Relaxed structures from a DFT study of COOH adsorbed on Ru(10-15)

They can include metastable forms and reference structures, such as a clean host or a free molecule. Learned potentials proposed many of the starting structures, and made any amorphous part.

A slab (CHO2Ru80), relaxed in rev-vdW-DF2 with the first 40 atoms held:
84
Lattice="12.5651 0 0 -1.1695 10.7792 0 0 0 25" pbc="T T F"
Ru 6.883 0.747 6
Ru 6.591 3.442 6
Ru 6.299 6.136 6
Ru 6.006 8.831 6
Ru 0.308 0.034 6.134
Ru 0.016 2.728 6.134
Ru -0.276 5.423 6.134
Ru -0.569 8.118 6.134
Ru 4.544 1.856 6.803
Ru 4.252 4.551 6.803
Ru 3.96 7.246 6.803
Ru 3.667 9.941 6.803
Ru 10.535 1.143 6.937
Ru 10.242 3.838 6.937
Ru 9.95 6.533 6.937
Ru 9.657 9.227 6.937
Ru 2.498 0.271 7.607
Ru 2.205 2.966 7.607
Ru 1.913 5.661 7.607
Ru 1.621 8.355 7.607
Ru 8.196 2.252 7.741
Ru 7.903 4.947 7.741
Ru 7.611 7.642 7.741
Ru 7.318 10.337 7.741
Ru 0.159 1.381 8.411
Ru -0.134 4.075 8.411
Ru -0.426 6.77 8.411
Ru -0.718 9.465 8.411
Ru 6.149 0.667 8.544
Ru 5.857 3.362 8.544
Ru 5.564 6.057 8.544
Ru 5.272 8.752 8.544
Ru 10.385 2.49 9.214
Ru 10.092 5.185 9.214
Ru 9.8 7.88 9.214
Ru 9.508 10.574 9.214
Ru 3.81 1.777 9.348
Ru 3.518 4.471 9.348
Ru 3.225 7.166 9.348
Ru 2.933 9.861 9.348
Ru 8.349 0.907 10.009
Ru 8.057 3.601 10.01
Ru 7.762 6.295 10.005
Ru 7.472 8.992 10.009
Ru 1.766 0.193 10.116
Ru 1.475 2.881 10.116
Ru 1.182 5.582 10.116
Ru 0.888 8.273 10.117
Ru 6.003 2.016 10.794
Ru 5.71 4.713 10.795
Ru 5.42 7.405 10.795
Ru 5.123 10.1 10.797
Ru 11.969 1.308 10.942
Ru 11.673 3.991 10.936
Ru 11.384 6.674 10.913
Ru 11.105 9.384 10.942
Ru 3.927 0.429 11.65
Ru 3.633 3.122 11.645
Ru 3.337 5.817 11.65
Ru 3.05 8.512 11.645
Ru 9.628 2.407 11.741
Ru 9.341 5.113 11.737
Ru 9.05 7.798 11.729
Ru 8.762 10.496 11.721
Ru 1.564 1.528 12.328
Ru 1.289 4.226 12.318
Ru 0.994 6.923 12.327
Ru 0.735 9.622 12.315
Ru 7.551 0.822 12.469
Ru 7.255 3.516 12.471
Ru 6.967 6.211 12.468
Ru 6.671 8.907 12.472
Ru 11.883 2.685 13.09
Ru 11.594 5.346 13.087
Ru 11.318 8.078 13.125
Ru 11.017 10.719 13.123
Ru 5.322 1.944 13.229
Ru 5.028 4.638 13.23
Ru 4.738 7.331 13.229
Ru 4.448 10.027 13.231
C 11.1 8.841 14.995
O 10.943 10.101 15.14
O 11.06 8.098 16.107
H 10.905 8.7 16.873

A slab (CHO2Ru80), relaxed in rev-vdW-DF2 with the first 40 atoms held:
84
Lattice="12.5651 0 0 -1.1695 10.7792 0 0 0 25" pbc="T T F"
Ru 6.883 0.747 6
Ru 6.591 3.442 6
Ru 6.299 6.136 6
Ru 6.006 8.831 6
Ru 0.308 0.034 6.134
Ru 0.016 2.728 6.134
Ru -0.276 5.423 6.134
Ru -0.569 8.118 6.134
Ru 4.544 1.856 6.803
Ru 4.252 4.551 6.803
Ru 3.96 7.246 6.803
Ru 3.667 9.941 6.803
Ru 10.535 1.143 6.937
Ru 10.242 3.838 6.937
Ru 9.95 6.533 6.937
Ru 9.657 9.227 6.937
Ru 2.498 0.271 7.607
Ru 2.205 2.966 7.607
Ru 1.913 5.661 7.607
Ru 1.621 8.355 7.607
Ru 8.196 2.252 7.741
Ru 7.903 4.947 7.741
Ru 7.611 7.642 7.741
Ru 7.318 10.337 7.741
Ru 0.159 1.381 8.411
Ru -0.134 4.075 8.411
Ru -0.426 6.77 8.411
Ru -0.718 9.465 8.411
Ru 6.149 0.667 8.544
Ru 5.857 3.362 8.544
Ru 5.564 6.057 8.544
Ru 5.272 8.752 8.544
Ru 10.385 2.49 9.214
Ru 10.092 5.185 9.214
Ru 9.8 7.88 9.214
Ru 9.508 10.574 9.214
Ru 3.81 1.777 9.348
Ru 3.518 4.471 9.348
Ru 3.225 7.166 9.348
Ru 2.933 9.861 9.348
Ru 8.349 0.907 10.009
Ru 8.057 3.601 10.011
Ru 7.762 6.295 10.005
Ru 7.472 8.992 10.01
Ru 1.766 0.194 10.116
Ru 1.475 2.881 10.117
Ru 1.182 5.582 10.116
Ru 0.888 8.273 10.117
Ru 6.002 2.016 10.794
Ru 5.71 4.713 10.796
Ru 5.42 7.405 10.795
Ru 5.123 10.1 10.797
Ru 11.968 1.308 10.941
Ru 11.672 3.99 10.932
Ru 11.382 6.673 10.911
Ru 11.105 9.385 10.941
Ru 3.927 0.429 11.65
Ru 3.633 3.122 11.644
Ru 3.337 5.817 11.649
Ru 3.051 8.512 11.645
Ru 9.628 2.407 11.741
Ru 9.342 5.114 11.738
Ru 9.051 7.798 11.731
Ru 8.763 10.496 11.721
Ru 1.563 1.528 12.329
Ru 1.289 4.227 12.318
Ru 0.99 6.923 12.329
Ru 0.736 9.623 12.315
Ru 7.551 0.822 12.469
Ru 7.255 3.516 12.472
Ru 6.967 6.211 12.468
Ru 6.671 8.907 12.472
Ru 11.881 2.692 13.089
Ru 11.596 5.348 13.084
Ru 11.321 8.078 13.132
Ru 11.017 10.715 13.125
Ru 5.322 1.944 13.23
Ru 5.028 4.638 13.23
Ru 4.738 7.331 13.229
Ru 4.447 10.027 13.232
C 11.126 8.859 15
O 10.954 10.112 15.129
H 11.255 7.234 15.939
O 11.12 8.179 16.156

A slab (CHO2Ru80), relaxed in rev-vdW-DF2 with the first 40 atoms held:
84
Lattice="12.5651 0 0 -1.1695 10.7792 0 0 0 25" pbc="T T F"
Ru 6.883 0.747 6
Ru 6.591 3.442 6
Ru 6.299 6.136 6
Ru 6.006 8.831 6
Ru 0.308 0.034 6.134
Ru 0.016 2.728 6.134
Ru -0.276 5.423 6.134
Ru -0.569 8.118 6.134
Ru 4.544 1.856 6.803
Ru 4.252 4.551 6.803
Ru 3.96 7.246 6.803
Ru 3.667 9.941 6.803
Ru 10.535 1.143 6.937
Ru 10.242 3.838 6.937
Ru 9.95 6.533 6.937
Ru 9.657 9.227 6.937
Ru 2.498 0.271 7.607
Ru 2.205 2.966 7.607
Ru 1.913 5.661 7.607
Ru 1.621 8.355 7.607
Ru 8.196 2.252 7.741
Ru 7.903 4.947 7.741
Ru 7.611 7.642 7.741
Ru 7.318 10.337 7.741
Ru 0.159 1.381 8.411
Ru -0.134 4.075 8.411
Ru -0.426 6.77 8.411
Ru -0.718 9.465 8.411
Ru 6.149 0.667 8.544
Ru 5.857 3.362 8.544
Ru 5.564 6.057 8.544
Ru 5.272 8.752 8.544
Ru 10.385 2.49 9.214
Ru 10.092 5.185 9.214
Ru 9.8 7.88 9.214
Ru 9.508 10.574 9.214
Ru 3.81 1.777 9.348
Ru 3.518 4.471 9.348
Ru 3.225 7.166 9.348
Ru 2.933 9.861 9.348
Ru 8.349 0.907 10.01
Ru 8.054 3.6 10.005
Ru 7.765 6.297 10.009
Ru 7.472 8.992 10.009
Ru 1.767 0.186 10.116
Ru 1.474 2.888 10.116
Ru 1.181 5.578 10.117
Ru 0.889 8.278 10.116
Ru 6.003 2.018 10.795
Ru 5.713 4.71 10.795
Ru 5.415 7.405 10.797
Ru 5.125 10.1 10.794
Ru 11.965 1.297 10.937
Ru 11.677 3.979 10.913
Ru 11.398 6.69 10.942
Ru 11.092 9.393 10.942
Ru 3.926 0.427 11.644
Ru 3.63 3.122 11.649
Ru 3.343 5.817 11.645
Ru 3.05 8.514 11.649
Ru 9.634 2.418 11.737
Ru 9.342 5.104 11.73
Ru 9.054 7.801 11.721
Ru 8.751 10.491 11.741
Ru 1.582 1.532 12.318
Ru 1.287 4.228 12.327
Ru 1.027 6.927 12.315
Ru 0.688 9.613 12.328
Ru 7.548 0.821 12.471
Ru 7.26 3.517 12.468
Ru 6.963 6.212 12.472
Ru 6.673 8.906 12.469
Ru 11.887 2.652 13.088
Ru 11.611 5.383 13.125
Ru 11.31 8.024 13.124
Ru 11.006 10.769 13.09
Ru 5.321 1.943 13.23
Ru 5.03 4.636 13.229
Ru 4.74 7.333 13.231
Ru 4.445 10.028 13.229
C 11.386 6.146 14.995
O 11.237 7.406 15.141
O 11.333 5.4 16.104
H 11.174 6.001 16.87

A slab (CHO2Ru80), relaxed in rev-vdW-DF2 with the first 40 atoms held:
84
Lattice="12.5651 0 0 -1.1695 10.7792 0 0 0 25" pbc="T T F"
Ru 6.883 0.747 6
Ru 6.591 3.442 6
Ru 6.299 6.136 6
Ru 6.006 8.831 6
Ru 0.308 0.034 6.134
Ru 0.016 2.728 6.134
Ru -0.276 5.423 6.134
Ru -0.569 8.118 6.134
Ru 4.544 1.856 6.803
Ru 4.252 4.551 6.803
Ru 3.96 7.246 6.803
Ru 3.667 9.941 6.803
Ru 10.535 1.143 6.937
Ru 10.242 3.838 6.937
Ru 9.95 6.533 6.937
Ru 9.657 9.227 6.937
Ru 2.498 0.271 7.607
Ru 2.205 2.966 7.607
Ru 1.913 5.661 7.607
Ru 1.621 8.355 7.607
Ru 8.196 2.252 7.741
Ru 7.903 4.947 7.741
Ru 7.611 7.642 7.741
Ru 7.318 10.337 7.741
Ru 0.159 1.381 8.411
Ru -0.134 4.075 8.411
Ru -0.426 6.77 8.411
Ru -0.718 9.465 8.411
Ru 6.149 0.667 8.544
Ru 5.857 3.362 8.544
Ru 5.564 6.057 8.544
Ru 5.272 8.752 8.544
Ru 10.385 2.49 9.214
Ru 10.092 5.185 9.214
Ru 9.8 7.88 9.214
Ru 9.508 10.574 9.214
Ru 3.81 1.777 9.348
Ru 3.518 4.471 9.348
Ru 3.225 7.166 9.348
Ru 2.933 9.861 9.348
Ru 8.35 0.907 10.007
Ru 8.056 3.599 10.012
Ru 7.763 6.298 10.018
Ru 7.467 8.992 10.014
Ru 1.769 0.192 10.115
Ru 1.471 2.885 10.112
Ru 1.186 5.582 10.114
Ru 0.892 8.277 10.114
Ru 5.999 2.023 10.793
Ru 5.708 4.708 10.765
Ru 5.416 7.406 10.783
Ru 5.122 10.098 10.793
Ru 11.967 1.298 10.935
Ru 11.679 3.994 10.935
Ru 11.38 6.688 10.937
Ru 11.091 9.384 10.935
Ru 3.624 3.115 11.63
Ru 3.352 5.807 11.632
Ru 3.928 0.423 11.656
Ru 9.623 2.41 11.746
Ru 9.332 5.103 11.743
Ru 9.035 7.799 11.746
Ru 3.057 8.509 11.652
Ru 8.748 10.491 11.744
Ru 1.575 1.529 12.326
Ru 1.293 4.23 12.319
Ru 0.992 6.921 12.321
Ru 0.7 9.618 12.325
Ru 7.553 0.825 12.464
Ru 7.252 3.519 12.473
Ru 6.983 6.209 12.457
Ru 6.661 8.903 12.471
Ru 11.888 2.655 13.079
Ru 11.598 5.346 13.082
Ru 11.305 8.042 13.08
Ru 11.008 10.737 13.08
Ru 5.326 1.935 13.23
Ru 4.449 10.055 13.229
Ru 5.011 4.614 13.292
Ru 4.696 7.339 13.268
C 5.207 5.475 15.12
O 5.047 6.736 15.255
O 5.428 4.777 16.239
H 5.425 5.405 16.999

A slab (CHO2Ru80), relaxed in rev-vdW-DF2 with the first 40 atoms held:
84
Lattice="12.5651 0 0 -1.1695 10.7792 0 0 0 25" pbc="T T F"
Ru 6.883 0.747 6
Ru 6.591 3.442 6
Ru 6.299 6.136 6
Ru 6.006 8.831 6
Ru 0.308 0.034 6.134
Ru 0.016 2.728 6.134
Ru -0.276 5.423 6.134
Ru -0.569 8.118 6.134
Ru 4.544 1.856 6.803
Ru 4.252 4.551 6.803
Ru 3.96 7.246 6.803
Ru 3.667 9.941 6.803
Ru 10.535 1.143 6.937
Ru 10.242 3.838 6.937
Ru 9.95 6.533 6.937
Ru 9.657 9.227 6.937
Ru 2.498 0.271 7.607
Ru 2.205 2.966 7.607
Ru 1.913 5.661 7.607
Ru 1.621 8.355 7.607
Ru 8.196 2.252 7.741
Ru 7.903 4.947 7.741
Ru 7.611 7.642 7.741
Ru 7.318 10.337 7.741
Ru 0.159 1.381 8.411
Ru -0.134 4.075 8.411
Ru -0.426 6.77 8.411
Ru -0.718 9.465 8.411
Ru 6.149 0.667 8.544
Ru 5.857 3.362 8.544
Ru 5.564 6.057 8.544
Ru 5.272 8.752 8.544
Ru 10.385 2.49 9.214
Ru 10.092 5.185 9.214
Ru 9.8 7.88 9.214
Ru 9.508 10.574 9.214
Ru 3.81 1.777 9.348
Ru 3.518 4.471 9.348
Ru 3.225 7.166 9.348
Ru 2.933 9.861 9.348
Ru 8.349 0.909 10.016
Ru 8.051 3.596 10.014
Ru 7.776 6.296 10.027
Ru 7.472 8.99 10.01
Ru 1.767 0.188 10.111
Ru 1.474 2.88 10.118
Ru 1.181 5.581 10.114
Ru 0.89 8.272 10.112
Ru 5.998 2.014 10.793
Ru 5.702 4.714 10.797
Ru 5.417 7.403 10.796
Ru 5.12 10.098 10.799
Ru 11.971 1.302 10.943
Ru 11.678 3.997 10.929
Ru 11.391 6.69 10.941
Ru 11.087 9.387 10.935
Ru 3.923 0.418 11.638
Ru 3.626 3.127 11.645
Ru 3.333 5.818 11.647
Ru 3.057 8.521 11.63
Ru 9.04 7.813 11.743
Ru 8.748 10.49 11.744
Ru 9.604 2.41 11.819
Ru 9.3 5.104 11.786
Ru 1.63 1.506 12.326
Ru 1.292 4.238 12.33
Ru 1 6.927 12.331
Ru 0.696 9.613 12.321
Ru 7.523 0.805 12.474
Ru 7.204 3.507 12.473
Ru 6.941 6.226 12.473
Ru 6.668 8.906 12.475
Ru 11.902 2.661 13.08
Ru 11.635 5.342 13.078
Ru 11.314 8.071 13.084
Ru 11.038 10.732 13.084
Ru 5.289 1.935 13.228
Ru 5.001 4.641 13.232
Ru 4.719 7.334 13.229
Ru 4.434 10.023 13.235
C 9.997 3.213 13.796
O 9.859 4.554 13.894
H 9.526 1.648 14.758
O 9.519 2.615 14.925
